Relaxed structures from a DFT study of interstitial H in amorphous In-Zn oxide (In:Zn = 1:5)

They can include metastable forms and reference structures, such as a clean host or a free molecule. Learned potentials proposed many of the starting structures, and made any amorphous part.

A periodic cell (HIn12O78Zn60, charge +1), relaxed in r2SCAN:
151
Lattice="12.2896 0 0 0 12.2896 0 0 0 12.2896" pbc="T T T"
Zn 9.583 5.129 0.012
Zn 5.795 0.132 0.107
O 3.898 0.523 0.183
Zn 6.913 3.327 0.289
O 0.822 8.059 0.356
O 10.524 6.939 0.634
Zn 11.268 8.81 0.575
O 7.16 1.35 0.68
O 0.458 1.579 0.662
O 9.26 9.576 0.693
O 10.129 0.553 0.833
Zn 2.53 5.101 0.902
O 6.593 7.302 0.956
O 6.573 10.789 0.996
Zn 4.667 7.776 1.244
O 3.122 3.279 1.29
Zn 2.835 11.679 1.3
Zn 7.658 8.867 1.401
O 6.103 4.361 1.64
O 0.741 5.494 1.61
O 11.723 10.561 1.747
Zn 9.815 11.082 1.736
Zn 11.176 1.724 1.949
Zn 1.562 2.399 1.99
O 8.827 5.261 1.982
O 3.359 6.557 1.997
Zn 1.465 7.318 1.998
Zn 8.037 0.75 2.239
Zn 7 5.911 2.309
Zn 4.747 3.389 2.46
Zn 10.149 6.796 2.486
O 4.772 9.115 2.706
H 12.056 11.955 2.702
Zn 6.177 10.529 2.85
O 11.048 3.212 3.088
O 2.784 11.284 3.116
O 12.276 0.495 3.183
Zn 0.102 4.89 3.331
O 7.45 9.022 3.326
O 1.324 8.612 3.421
O 9.024 11.727 3.377
Zn 3.089 9.357 3.503
Zn 12.027 9.725 3.512
O 4.677 1.801 3.573
O 8.201 2.12 3.601
In 9.204 4.03 3.642
O 10.476 8.525 3.659
O 1.401 2.879 3.798
Zn 3.428 6.005 3.89
O 10.686 5.724 4.041
Zn 5.667 8.101 4.105
Zn 9.049 9.83 4.062
Zn 4.189 12.259 4.101
O 4.389 4.407 4.238
O 6.027 11.763 4.299
O 6.793 6.444 4.385
Zn 1.363 12.079 4.35
Zn 6.498 1.519 4.535
O 1.537 5.669 4.549
Zn 12.023 2.613 4.739
Zn 9.327 0.815 4.802
In 3.187 2.716 4.887
O 3.654 7.755 4.917
Zn 1.698 7.604 5.061
Zn 10.931 7.354 5.185
O 0.113 10.75 5.234
O 2.806 0.608 5.365
In 6.121 4.714 5.465
O 8.32 4.102 5.668
O 10.87 1.497 5.785
O 5.993 9.036 5.876
O 7.845 0.668 6.048
In 7.736 7.817 5.974
O 8.662 9.787 5.956
O 5.891 2.665 6.062
O 11.582 4.092 6.196
In 6.78 11.071 6.224
O 0.234 7.519 6.294
Zn 11.721 12.182 6.406
Zn 9.856 5.045 6.467
In 0.975 5.256 6.549
O 9.559 6.972 6.521
O 2.265 3.455 6.604
Zn 0.587 9.441 6.645
Zn 4.237 8.673 6.653
O 2.593 9.782 6.739
O 5.1 5.642 7.006
Zn 2.773 11.768 7.007
O 4.894 11.837 7.122
In 7.809 2.466 7.223
Zn 5.045 1.435 7.391
Zn 11.113 2.72 7.537
O 1.04 0.535 7.58
Zn 3.671 4.569 7.627
Zn 9.421 10.216 7.697
O 10.64 11.665 7.944
O 7.375 7.342 8.055
O 2.167 5.701 8.153
O 7.497 10.652 8.237
In 1.988 2.253 8.406
O 9.499 2.322 8.533
O 4.066 2.776 8.474
O 10.024 5.022 8.489
Zn 6.244 5.818 8.541
O 0.403 9.813 8.547
O 7.127 4.08 8.641
O 4.777 9.03 8.611
O 6.602 1.414 8.676
Zn 2.366 9.562 8.727
In 9.288 6.923 8.858
Zn 6.728 8.977 8.873
Zn 4.766 11.026 8.921
O 0.157 3.216 8.963
Zn 0.183 11.677 8.977
O 2.865 11.455 9.141
O 9.839 8.887 9.16
Zn 10.031 0.631 9.29
Zn 7.177 12.112 9.509
Zn 5.795 2.924 9.552
Zn 11.614 4.938 9.592
Zn 8.746 4.002 9.763
Zn 11.807 8.658 9.798
Zn 1.762 6.396 9.888
O 12.098 6.753 10.138
O 2.385 8.227 10.057
Zn 4.299 7.923 10.194
O 5.515 6.409 10.304
O 11.766 0.587 10.412
O 2.199 1.913 10.557
O 5.651 11.503 10.588
O 8.808 12.085 10.588
O 8.635 5.99 10.704
O 7.288 8.919 10.789
Zn 2.805 12.281 10.84
In 9.151 9.985 10.916
In 0.201 2.527 11.063
Zn 4.47 5.028 11.088
O 11.289 10.012 11.21
O 5.264 3.299 11.335
O 2.632 5.299 11.271
Zn 7.142 6.974 11.386
O 11.45 4.322 11.488
O 8.631 3.284 11.596
Zn 5.804 9.881 11.718
Zn 8.852 1.349 11.847
Zn 2.171 9.123 11.807
Zn 3.591 2.415 11.894
O 4.192 8.847 11.979
O 1.78 11.067 12.08
Zn 12.191 6.179 12.174
In 12.049 11.763 12.231

A periodic cell (In12O78Zn60), relaxed in r2SCAN:
150
Lattice="12.2896 0 0 0 12.2896 0 0 0 12.2896" pbc="T T T"
Zn 9.554 5.087 0.005
Zn 5.763 0.148 0.107
O 3.866 0.524 0.16
Zn 6.84 3.282 0.227
O 0.801 8.036 0.35
O 0.39 1.477 0.586
O 10.461 6.912 0.625
Zn 11.242 8.787 0.568
O 7.112 1.374 0.692
O 9.237 9.583 0.68
O 9.934 0.582 0.935
Zn 2.4 5.024 0.976
O 6.579 7.335 0.952
O 6.54 10.797 0.981
Zn 4.626 7.746 1.243
O 2.984 3.177 1.306
O 5.792 4.561 1.271
Zn 2.841 11.649 1.277
Zn 7.637 8.896 1.407
O 0.659 5.542 1.659
O 11.716 10.502 1.669
Zn 9.848 11.055 1.763
Zn 11.199 1.584 1.972
O 8.728 5.181 1.989
O 3.315 6.541 2.016
Zn 1.434 7.334 2.022
Zn 1.526 2.145 2.117
Zn 8.171 0.802 2.186
Zn 6.934 5.875 2.228
Zn 4.666 3.444 2.373
Zn 10.156 6.747 2.475
O 4.791 9.097 2.684
Zn 6.169 10.553 2.842
O 11.015 3.153 3.044
O 2.847 11.257 3.094
O 0.337 0.836 3.179
O 7.451 9.053 3.333
Zn 0.163 4.821 3.405
O 1.322 8.658 3.423
O 9.067 11.713 3.412
O 4.673 1.857 3.509
Zn 3.115 9.338 3.497
Zn 12.027 9.801 3.455
O 8.172 2.129 3.599
O 10.504 8.529 3.643
In 9.243 4.009 3.669
O 1.429 3.198 3.781
Zn 3.413 6.035 3.921
O 10.688 5.711 4.017
Zn 4.186 0.026 4.072
Zn 5.685 8.104 4.088
Zn 9.074 9.817 4.069
O 4.43 4.442 4.178
O 6.014 11.786 4.292
Zn 1.373 11.995 4.275
O 6.778 6.435 4.364
Zn 6.483 1.532 4.494
Zn 12.118 2.341 4.53
O 1.555 5.776 4.617
Zn 9.306 0.812 4.812
In 3.177 2.768 4.856
O 3.659 7.794 4.922
Zn 1.681 7.684 5.093
Zn 10.933 7.346 5.167
O 0.093 10.772 5.21
O 2.806 0.644 5.333
In 6.115 4.721 5.48
O 10.877 1.511 5.749
O 8.302 4.106 5.683
O 5.991 9.039 5.872
O 5.864 2.658 6.035
In 7.721 7.809 5.973
O 8.654 9.774 5.958
O 7.835 0.665 6.054
O 11.557 4.154 6.214
In 6.778 11.071 6.208
O 0.2 7.558 6.316
Zn 11.721 12.2 6.395
Zn 9.846 5.053 6.483
O 9.543 6.977 6.508
O 2.261 3.466 6.594
In 0.965 5.265 6.572
Zn 0.542 9.474 6.646
Zn 4.232 8.691 6.652
O 2.566 9.782 6.73
O 5.08 5.622 7.032
Zn 2.759 11.771 6.97
O 4.881 11.804 7.106
In 7.78 2.467 7.216
Zn 5.024 1.408 7.355
Zn 11.098 2.732 7.46
O 1.031 0.51 7.565
Zn 3.65 4.549 7.661
Zn 9.415 10.197 7.694
O 10.628 11.653 7.915
O 7.339 7.319 8.056
O 2.124 5.62 8.236
O 7.487 10.643 8.229
In 1.951 2.25 8.38
O 4.034 2.724 8.438
O 9.492 2.321 8.493
O 10.001 5.03 8.512
O 7.097 4.071 8.639
Zn 6.191 5.804 8.603
O 4.758 8.993 8.617
O 0.391 9.792 8.556
O 6.574 1.408 8.654
Zn 2.355 9.529 8.722
In 9.253 6.92 8.858
Zn 6.711 8.972 8.864
Zn 4.744 10.999 8.909
O 0.108 3.177 8.952
Zn 0.165 11.656 8.97
O 2.848 11.428 9.12
O 9.839 8.87 9.156
Zn 10.011 0.629 9.251
Zn 5.729 2.926 9.521
Zn 7.144 12.109 9.492
Zn 11.62 4.925 9.578
Zn 8.726 3.999 9.744
Zn 11.821 8.604 9.802
Zn 1.844 6.298 10.011
O 2.387 8.179 10.042
O 12.148 6.709 10.167
Zn 4.294 7.842 10.203
O 11.712 0.528 10.4
O 5.53 6.362 10.39
O 2.145 1.884 10.52
O 5.623 11.497 10.576
O 8.784 12.093 10.565
O 8.625 5.992 10.71
O 7.284 8.941 10.774
Zn 2.815 12.267 10.814
In 9.153 9.995 10.908
In 0.138 2.475 11.044
O 11.285 9.982 11.19
O 5.216 3.194 11.306
O 2.809 5.317 11.404
Zn 7.162 7.013 11.388
O 11.428 4.298 11.48
O 8.593 3.284 11.576
Zn 4.71 5.071 11.622
Zn 5.779 9.879 11.711
Zn 8.798 1.349 11.815
Zn 2.169 9.07 11.792
Zn 3.498 2.435 11.862
O 4.188 8.818 11.97
O 1.815 11.013 12.048
Zn 12.153 6.162 12.189
In 12.101 11.711 12.227

A periodic cell (In12O78Zn60), relaxed in HSE06:
150
Lattice="12.2896 0 0 0 12.2896 0 0 0 12.2896" pbc="T T T"
Zn 9.555 5.088 0.005
Zn 5.767 0.136 0.114
O 3.868 0.515 0.168
Zn 6.826 3.274 0.223
O 0.799 8.04 0.349
O 0.388 1.466 0.57
O 10.466 6.91 0.636
Zn 11.239 8.789 0.563
O 7.107 1.369 0.69
O 9.23 9.597 0.671
O 9.91 0.604 0.951
Zn 2.414 5.031 0.973
O 6.588 7.333 0.952
O 6.51 10.782 0.99
Zn 4.637 7.754 1.248
O 2.988 3.182 1.308
O 5.817 4.524 1.31
Zn 2.851 11.624 1.274
Zn 7.629 8.912 1.404
O 0.67 5.539 1.654
O 11.716 10.516 1.66
Zn 9.852 11.068 1.752
Zn 11.212 1.583 1.958
O 8.746 5.181 2.016
O 3.325 6.54 2.018
Zn 1.446 7.33 2.008
Zn 1.524 2.16 2.107
Zn 8.194 0.838 2.189
Zn 6.949 5.854 2.193
Zn 4.662 3.448 2.396
Zn 10.153 6.745 2.487
O 4.797 9.082 2.701
Zn 6.167 10.542 2.859
O 11.007 3.144 3.044
O 2.87 11.251 3.096
O 0.361 0.839 3.159
O 7.456 9.053 3.329
Zn 0.165 4.823 3.398
O 1.332 8.654 3.409
Zn 12.032 9.785 3.446
O 9.08 11.71 3.41
O 4.661 1.868 3.542
Zn 3.127 9.334 3.52
O 8.174 2.139 3.612
O 10.503 8.532 3.644
In 9.257 4.009 3.686
O 1.425 3.198 3.782
Zn 3.42 6.036 3.925
O 10.697 5.703 4.023
Zn 4.185 0.038 4.089
Zn 5.703 8.105 4.103
Zn 9.068 9.819 4.077
O 4.427 4.441 4.208
O 6.013 11.788 4.3
Zn 1.386 11.992 4.258
O 6.788 6.445 4.422
Zn 6.487 1.534 4.507
Zn 12.114 2.32 4.506
O 1.562 5.765 4.622
Zn 9.299 0.807 4.817
In 3.158 2.771 4.854
O 3.656 7.796 4.93
Zn 1.678 7.671 5.072
Zn 10.923 7.343 5.171
O 0.108 10.778 5.201
O 2.798 0.652 5.338
In 6.117 4.722 5.49
O 10.889 1.5 5.741
O 8.309 4.105 5.683
O 6 9.048 5.883
O 5.894 2.669 6.045
In 7.72 7.811 5.991
O 8.645 9.767 5.963
O 7.833 0.663 6.064
O 11.548 4.174 6.24
In 6.776 11.075 6.21
O 0.204 7.568 6.295
Zn 11.732 12.196 6.395
Zn 9.833 5.064 6.503
O 9.538 6.985 6.518
O 2.254 3.452 6.593
In 0.964 5.25 6.556
Zn 4.236 8.706 6.649
Zn 0.55 9.472 6.64
O 2.569 9.787 6.733
O 5.084 5.598 7.042
Zn 2.76 11.772 6.97
O 4.883 11.813 7.104
In 7.785 2.465 7.221
Zn 5.04 1.416 7.348
Zn 11.106 2.728 7.454
O 1.037 0.517 7.575
Zn 3.638 4.543 7.648
Zn 9.407 10.199 7.696
O 10.631 11.648 7.909
O 7.35 7.323 8.062
O 2.105 5.608 8.213
O 7.48 10.65 8.22
In 1.947 2.251 8.384
O 4.02 2.714 8.43
O 9.495 2.316 8.477
O 9.987 5.044 8.53
O 7.093 4.063 8.643
Zn 6.209 5.804 8.592
O 4.768 9.005 8.618
O 0.385 9.792 8.55
O 6.582 1.407 8.652
Zn 2.344 9.544 8.722
In 9.249 6.924 8.875
Zn 6.718 8.979 8.862
Zn 4.738 11.005 8.903
O 0.113 3.164 8.958
Zn 0.162 11.656 8.963
O 2.849 11.431 9.128
Zn 10.015 0.624 9.243
O 9.824 8.869 9.168
Zn 5.719 2.912 9.507
Zn 7.143 12.105 9.492
Zn 11.605 4.913 9.589
Zn 8.714 4.005 9.748
Zn 11.809 8.607 9.796
Zn 1.822 6.314 9.976
O 2.388 8.183 10.028
O 12.135 6.707 10.163
Zn 4.294 7.865 10.194
O 11.715 0.52 10.407
O 5.523 6.374 10.37
O 2.144 1.886 10.521
O 5.622 11.501 10.571
O 8.788 12.091 10.557
O 8.619 6.003 10.716
O 7.288 8.952 10.773
Zn 2.811 12.271 10.82
In 9.153 10.002 10.912
In 0.142 2.463 11.037
O 11.277 9.986 11.189
O 5.203 3.202 11.293
O 2.771 5.329 11.389
Zn 7.148 7.024 11.38
O 11.436 4.276 11.48
Zn 4.656 5.057 11.504
O 8.584 3.288 11.575
Zn 5.775 9.883 11.701
Zn 8.785 1.348 11.817
Zn 2.169 9.056 11.783
Zn 3.499 2.418 11.877
O 4.188 8.813 11.969
O 1.818 11.006 12.049
Zn 12.15 6.162 12.193
In 12.117 11.697 12.218

A periodic cell (HIn12O78Zn60, charge +1), relaxed in r2SCAN:
151
Lattice="12.2896 0 0 0 12.2896 0 0 0 12.2896" pbc="T T T"
Zn 9.566 5.137 0.023
Zn 5.803 0.134 0.122
O 3.901 0.532 0.183
Zn 6.905 3.327 0.304
O 0.83 8.024 0.346
O 10.528 6.926 0.638
Zn 11.269 8.787 0.558
O 7.157 1.356 0.698
O 0.462 1.548 0.714
O 9.234 9.57 0.682
O 10.048 0.581 0.893
Zn 2.543 5.138 0.883
O 6.578 7.305 0.962
O 6.552 10.779 0.992
Zn 4.658 7.792 1.249
O 3.146 3.316 1.266
Zn 2.843 11.686 1.293
Zn 7.635 8.877 1.404
O 0.748 5.468 1.619
O 6.117 4.348 1.676
O 11.707 10.489 1.698
Zn 9.823 11.053 1.731
Zn 11.177 1.734 1.939
Zn 1.579 2.488 1.956
O 8.817 5.277 1.99
O 3.353 6.572 2.003
Zn 1.444 7.307 2.01
Zn 8.166 0.801 2.216
Zn 6.989 5.92 2.317
Zn 4.743 3.387 2.473
Zn 10.136 6.812 2.493
O 4.757 9.135 2.712
Zn 6.169 10.551 2.848
O 11.032 3.238 3.072
O 2.744 11.291 3.105
Zn 0.075 4.883 3.341
O 7.443 9.05 3.331
O 12.064 0.583 3.416
O 1.31 8.608 3.426
O 9.138 11.741 3.417
Zn 3.07 9.355 3.498
Zn 12.026 9.739 3.469
O 4.649 1.792 3.574
O 8.197 2.122 3.627
H 11.358 12.234 3.591
In 9.192 4.045 3.651
O 10.472 8.533 3.66
O 1.385 2.849 3.782
Zn 3.412 6.001 3.891
O 10.667 5.736 4.049
Zn 5.654 8.115 4.106
Zn 9.051 9.838 4.077
Zn 4.162 12.249 4.113
O 4.366 4.401 4.244
O 6.004 11.765 4.309
Zn 1.322 12.054 4.304
O 6.775 6.454 4.389
Zn 6.473 1.518 4.527
O 1.521 5.663 4.546
Zn 11.982 2.524 4.697
Zn 9.277 0.835 4.869
In 3.16 2.702 4.886
O 3.641 7.751 4.917
Zn 1.687 7.599 5.07
Zn 10.92 7.365 5.188
O 0.065 10.762 5.228
O 2.759 0.59 5.35
In 6.1 4.716 5.465
O 8.298 4.111 5.677
O 10.823 1.502 5.854
O 5.976 9.035 5.88
In 7.723 7.817 5.977
O 8.641 9.789 5.966
O 7.794 0.668 6.077
O 5.87 2.667 6.062
O 11.559 4.083 6.187
In 6.75 11.065 6.234
O 0.221 7.522 6.295
Zn 11.713 12.19 6.45
Zn 9.849 5.048 6.466
In 0.951 5.235 6.539
O 9.548 6.974 6.524
O 2.247 3.438 6.605
Zn 0.559 9.447 6.632
Zn 4.216 8.67 6.651
O 2.569 9.781 6.728
O 5.078 5.64 7.008
Zn 2.747 11.767 7.001
O 4.864 11.843 7.122
In 7.785 2.478 7.238
Zn 5.027 1.439 7.394
Zn 11.084 2.728 7.544
O 1.023 0.52 7.608
Zn 3.65 4.562 7.622
Zn 9.401 10.219 7.704
O 10.624 11.66 7.979
O 2.141 5.689 8.141
O 7.361 7.34 8.054
O 7.475 10.653 8.243
In 1.967 2.249 8.415
O 4.045 2.776 8.486
O 10.012 5.018 8.494
Zn 6.226 5.821 8.538
O 0.384 9.806 8.539
O 9.472 2.326 8.557
O 7.109 4.086 8.648
O 4.761 9.03 8.605
O 6.578 1.416 8.685
Zn 2.345 9.559 8.716
In 9.275 6.919 8.858
Zn 6.713 8.974 8.873
Zn 4.748 11.025 8.92
O 0.133 3.194 8.978
Zn 0.164 11.661 9.014
O 2.848 11.445 9.144
O 9.822 8.883 9.159
Zn 10.018 0.638 9.306
Zn 7.157 12.114 9.513
Zn 5.779 2.927 9.559
Zn 11.599 4.92 9.603
Zn 8.73 4.005 9.77
Zn 11.79 8.644 9.789
Zn 1.74 6.396 9.871
O 2.372 8.223 10.046
O 12.077 6.74 10.136
Zn 4.285 7.924 10.185
O 5.505 6.415 10.301
O 11.748 0.567 10.464
O 2.183 1.904 10.573
O 5.628 11.51 10.59
O 8.789 12.086 10.595
O 8.625 5.995 10.711
O 7.273 8.92 10.786
Zn 2.814 12.273 10.84
In 9.142 9.983 10.913
In 0.188 2.504 11.085
Zn 4.454 5.033 11.069
O 11.283 10.003 11.199
O 5.263 3.315 11.341
O 2.618 5.301 11.252
Zn 7.13 6.98 11.388
O 11.452 4.302 11.504
O 8.621 3.295 11.605
Zn 5.788 9.884 11.708
Zn 8.827 1.357 11.831
Zn 2.165 9.106 11.804
Zn 3.595 2.417 11.883
O 4.182 8.842 11.973
O 1.794 11.052 12.079
Zn 12.193 6.156 12.18
In 12.067 11.727 12.271

A periodic cell (HIn12O78Zn60, charge +1), relaxed in r2SCAN:
151
Lattice="12.2896 0 0 0 12.2896 0 0 0 12.2896" pbc="T T T"
Zn 5.769 0.157 0.101
O 3.87 0.537 0.166
Zn 6.879 3.29 0.226
O 0.79 8.069 0.364
O 0.423 1.547 0.644
O 10.471 6.907 0.633
Zn 11.238 8.797 0.576
O 7.143 1.367 0.69
O 9.263 9.578 0.687
O 10.068 0.568 0.864
Zn 2.474 5.1 0.911
O 6.579 7.353 0.946
O 6.563 10.811 0.992
Zn 4.638 7.799 1.247
O 3.068 3.263 1.258
O 5.826 4.563 1.265
Zn 2.83 11.674 1.281
Zn 7.646 8.906 1.402
O 0.706 5.516 1.616
O 11.722 10.573 1.747
Zn 9.818 11.076 1.745
Zn 11.161 1.724 1.946
Zn 1.546 2.342 1.98
O 8.724 5.201 1.982
O 3.334 6.575 2.006
Zn 1.452 7.336 2
Zn 8.08 0.754 2.216
Zn 6.924 5.899 2.231
Zn 4.721 3.436 2.372
Zn 10.099 6.778 2.477
O 4.76 9.13 2.714
H 12.087 11.967 2.689
Zn 6.165 10.547 2.846
O 11.045 3.212 3.089
O 2.781 11.296 3.103
O 0.014 0.508 3.173
Zn 0.096 4.884 3.335
O 7.437 9.039 3.328
O 1.318 8.623 3.43
O 9.029 11.723 3.386
O 4.695 1.842 3.494
Zn 3.081 9.37 3.515
Zn 12.017 9.73 3.512
O 8.19 2.129 3.585
O 10.468 8.523 3.647
In 9.202 4.028 3.658
O 1.408 2.882 3.779
Zn 3.422 6.017 3.889
Zn 4.19 0.008 4.047
O 10.654 5.724 4.019
Zn 5.662 8.102 4.094
Zn 9.043 9.826 4.066
O 4.422 4.423 4.17
O 6.016 11.782 4.296
O 6.766 6.428 4.355
Zn 1.376 12.083 4.36
Zn 6.493 1.525 4.508
O 1.53 5.668 4.551
Zn 12.038 2.607 4.732
Zn 9.319 0.813 4.801
In 3.21 2.739 4.855
O 3.647 7.75 4.926
Zn 1.69 7.605 5.062
Zn 10.916 7.349 5.174
O 0.119 10.75 5.229
O 2.836 0.626 5.352
In 6.105 4.722 5.483
O 8.302 4.098 5.676
O 10.87 1.496 5.773
O 5.983 9.031 5.872
O 7.836 0.669 6.038
O 5.854 2.659 6.031
In 7.715 7.808 5.974
O 8.652 9.775 5.957
O 11.569 4.096 6.177
In 6.773 11.068 6.219
O 0.218 7.51 6.288
Zn 11.714 12.176 6.396
Zn 9.843 5.038 6.473
O 9.539 6.963 6.507
O 2.256 3.457 6.567
In 0.968 5.254 6.555
Zn 0.58 9.435 6.646
Zn 4.235 8.659 6.664
O 2.585 9.765 6.738
O 5.077 5.628 7.033
Zn 2.778 11.75 6.991
O 4.888 11.8 7.123
In 7.784 2.462 7.213
Zn 5.027 1.403 7.36
Zn 11.087 2.72 7.515
O 1.039 0.505 7.556
Zn 3.649 4.549 7.653
Zn 9.417 10.195 7.697
O 10.636 11.648 7.932
O 7.347 7.325 8.054
O 2.12 5.628 8.208
O 7.494 10.643 8.234
In 1.961 2.242 8.37
O 4.036 2.732 8.431
O 9.48 2.317 8.519
O 10.032 5.022 8.488
O 6.581 1.408 8.647
O 7.114 4.08 8.624
Zn 6.197 5.812 8.599
O 4.761 8.991 8.632
O 0.402 9.784 8.551
Zn 2.369 9.527 8.732
In 9.263 6.912 8.843
O 0.128 3.19 8.94
Zn 6.713 8.971 8.871
Zn 4.749 10.996 8.928
Zn 0.182 11.651 8.966
O 2.849 11.43 9.134
O 9.851 8.864 9.156
Zn 10.017 0.621 9.264
Zn 5.745 2.936 9.502
Zn 7.156 12.115 9.494
Zn 11.635 4.937 9.581
Zn 8.736 3.994 9.742
Zn 11.826 8.612 9.805
Zn 1.856 6.317 9.98
O 2.389 8.194 10.064
O 12.162 6.717 10.174
Zn 4.297 7.85 10.231
O 11.741 0.554 10.4
O 5.555 6.384 10.386
O 2.159 1.899 10.523
O 5.637 11.512 10.582
O 8.794 12.089 10.575
O 8.641 5.986 10.696
O 7.293 8.947 10.782
Zn 2.803 12.275 10.825
In 9.158 9.991 10.901
In 0.164 2.494 11.04
O 11.287 9.991 11.204
O 5.263 3.194 11.295
O 2.862 5.347 11.345
Zn 7.183 7.017 11.386
O 11.446 4.3 11.479
O 8.627 3.284 11.586
Zn 4.759 5.071 11.598
Zn 5.793 9.894 11.713
Zn 8.833 1.344 11.831
Zn 3.543 2.446 11.83
Zn 2.157 9.11 11.796
O 4.181 8.864 11.979
O 1.776 11.053 12.065
Zn 12.159 6.176 12.179
In 12.051 11.741 12.221
Zn 9.565 5.096 12.285

A periodic cell (HIn12O78Zn60, charge +1), relaxed in HSE06:
151
Lattice="12.2896 0 0 0 12.2896 0 0 0 12.2896" pbc="T T T"
Zn 9.558 5.125 0.007
Zn 5.791 0.119 0.118
O 3.891 0.519 0.184
Zn 6.867 3.313 0.268
O 0.8 8.066 0.352
O 0.415 1.548 0.64
O 10.505 6.921 0.635
Zn 11.244 8.796 0.554
O 7.129 1.36 0.667
O 9.255 9.583 0.68
O 9.984 0.62 0.921
Zn 2.512 5.089 0.905
O 6.594 7.303 0.95
O 6.543 10.765 0.992
Zn 4.667 7.776 1.244
O 3.088 3.26 1.289
Zn 2.852 11.647 1.293
Zn 7.639 8.888 1.392
O 6.06 4.365 1.613
O 0.73 5.499 1.606
O 11.728 10.601 1.726
Zn 9.821 11.082 1.731
Zn 11.172 1.72 1.952
Zn 1.539 2.357 1.984
O 8.81 5.246 2.006
O 3.353 6.551 1.992
Zn 1.466 7.318 1.978
Zn 8.163 0.831 2.184
Zn 6.986 5.893 2.285
Zn 4.721 3.391 2.462
Zn 10.133 6.785 2.49
O 4.779 9.101 2.709
H 12.116 11.973 2.655
Zn 6.183 10.526 2.859
O 0.057 0.503 3.14
O 11.036 3.21 3.094
O 2.811 11.271 3.115
Zn 0.101 4.884 3.322
O 7.454 9.018 3.321
O 1.327 8.616 3.399
O 9.044 11.711 3.385
Zn 3.102 9.345 3.517
Zn 12.029 9.725 3.492
O 4.658 1.813 3.588
O 8.205 2.13 3.607
O 10.481 8.533 3.645
In 9.208 4.032 3.657
O 1.384 2.892 3.784
Zn 3.425 6.005 3.888
O 10.684 5.72 4.038
Zn 5.681 8.103 4.107
Zn 9.042 9.829 4.07
Zn 4.186 12.274 4.116
O 4.377 4.403 4.25
O 6.019 11.76 4.308
Zn 1.382 12.048 4.344
O 6.783 6.437 4.408
Zn 6.502 1.51 4.524
O 1.534 5.663 4.551
Zn 12.01 2.615 4.737
Zn 9.308 0.798 4.806
In 3.155 2.719 4.87
O 3.641 7.757 4.915
Zn 1.681 7.595 5.029
Zn 10.915 7.354 5.176
O 0.116 10.751 5.225
O 2.796 0.617 5.37
In 6.11 4.707 5.468
O 8.316 4.102 5.665
O 10.872 1.481 5.774
O 5.994 9.035 5.878
In 7.725 7.812 5.979
O 8.645 9.771 5.96
O 7.836 0.66 6.057
O 5.911 2.666 6.054
O 11.57 4.097 6.2
In 6.771 11.069 6.221
O 0.228 7.521 6.271
Zn 11.723 12.175 6.405
Zn 9.839 5.051 6.475
In 0.965 5.245 6.53
O 9.543 6.976 6.514
O 2.242 3.44 6.588
Zn 4.232 8.684 6.644
Zn 0.585 9.434 6.64
O 2.584 9.781 6.74
O 5.091 5.611 7.009
Zn 2.769 11.764 7.007
O 4.89 11.833 7.114
In 7.798 2.46 7.22
Zn 5.052 1.432 7.368
Zn 11.104 2.713 7.525
O 1.036 0.532 7.589
Zn 3.645 4.553 7.606
Zn 9.405 10.209 7.697
O 10.634 11.653 7.936
O 7.373 7.336 8.049
O 2.127 5.662 8.144
O 7.483 10.653 8.226
In 1.968 2.252 8.399
O 4.035 2.752 8.447
O 9.487 2.314 8.511
O 10.01 5.035 8.494
Zn 6.239 5.814 8.534
O 0.389 9.803 8.542
O 7.109 4.07 8.631
O 4.777 9.028 8.607
O 6.596 1.411 8.666
Zn 2.349 9.567 8.725
In 9.27 6.923 8.859
Zn 6.727 8.976 8.864
Zn 4.751 11.018 8.909
O 0.141 3.19 8.963
Zn 0.167 11.669 8.968
O 2.858 11.449 9.142
O 9.821 8.877 9.169
Zn 10.017 0.62 9.269
Zn 5.763 2.913 9.525
Zn 7.157 12.106 9.503
Zn 11.594 4.921 9.6
Zn 8.719 4.013 9.751
Zn 11.792 8.643 9.789
Zn 1.755 6.386 9.877
O 2.38 8.216 10.038
O 12.092 6.737 10.139
Zn 4.291 7.923 10.181
O 5.506 6.408 10.292
O 11.743 0.563 10.429
O 2.176 1.906 10.55
O 5.633 11.504 10.579
O 8.798 12.084 10.576
O 8.623 6.003 10.696
O 7.287 8.933 10.78
Zn 2.812 12.28 10.838
In 9.142 9.991 10.915
In 0.183 2.502 11.049
Zn 4.465 5.038 11.092
O 11.273 10.011 11.204
O 5.229 3.297 11.305
O 2.633 5.316 11.28
Zn 7.127 6.99 11.371
O 11.449 4.289 11.483
O 8.602 3.303 11.583
Zn 5.787 9.883 11.701
Zn 8.804 1.363 11.816
Zn 2.167 9.095 11.791
Zn 3.572 2.408 11.892
O 4.185 8.832 11.97
O 1.794 11.048 12.072
Zn 12.172 6.167 12.173
In 12.083 11.73 12.212
